Relaxed structures from a DFT study of the aqueous cleavage of the Ga-P bond of Ga(OH)2(H2O)-PH2 (a cluster model of GaP) by water; no further explicit waters, hydrolysis

They can include metastable forms and fragments. Learned potentials proposed many of the starting structures.

The reactants' complex (1 Ga, 8 H, 4 O and 1 P atoms, singlet), relaxed in B3LYP-D4 in a continuum of water:
14
pbc="F F F"
O -2.227 0.255 0.579
Ga -0.7 0.034 -0.446
O 0.087 -1.519 0.239
O 1.872 -0.412 1.916
P -0.679 0.579 -2.715
O 0.586 1.355 0.449
H -2.824 0.911 0.189
H 0.511 -2.04 -0.459
H 1.273 -1.017 1.4
H 1.599 -0.503 2.842
H -1.388 -0.593 -3.1
H 0.604 0.005 -2.936
H 1.139 0.859 1.128
H 0.147 2.087 0.914

The products' complex (1 Ga, 8 H, 4 O and 1 P atoms, singlet), relaxed in B3LYP-D4 in a continuum of water:
14
pbc="F F F"
O 1.16 0.541 1.669
Ga -0.59 0.041 1.434
O -1.915 0.615 2.561
O -0.812 -1.753 1.127
P 1.166 -0.419 -2.286
O -1.032 0.971 -0.305
H 1.242 1.486 1.87
H -1.755 1.517 2.877
H -0.121 -2.1 0.544
H -0.444 0.65 -1.039
H 2.449 0.143 -2.503
H 0.979 -0.901 -3.605
H -1.948 0.849 -0.612
H 1.621 -1.642 -1.734

An intermediate (1 Ga, 8 H, 4 O and 1 P atoms, singlet), relaxed in B3LYP-D4 in a continuum of water:
14
pbc="F F F"
O 0.322 -1.514 1.007
Ga 1.102 -0.025 0.222
O 2.579 -0.325 -0.842
O 1.425 1.167 1.587
P -0.634 0.947 -1.216
O -2.376 -1.065 1.09
H -1.402 -1.246 1.085
H 2.373 -0.924 -1.575
H 0.471 -2.315 0.481
H 1.781 2.005 1.256
H -0.178 1.913 -2.13
H -1.315 0.035 -2.04
H -1.677 1.613 -0.552
H -2.471 -0.264 1.626
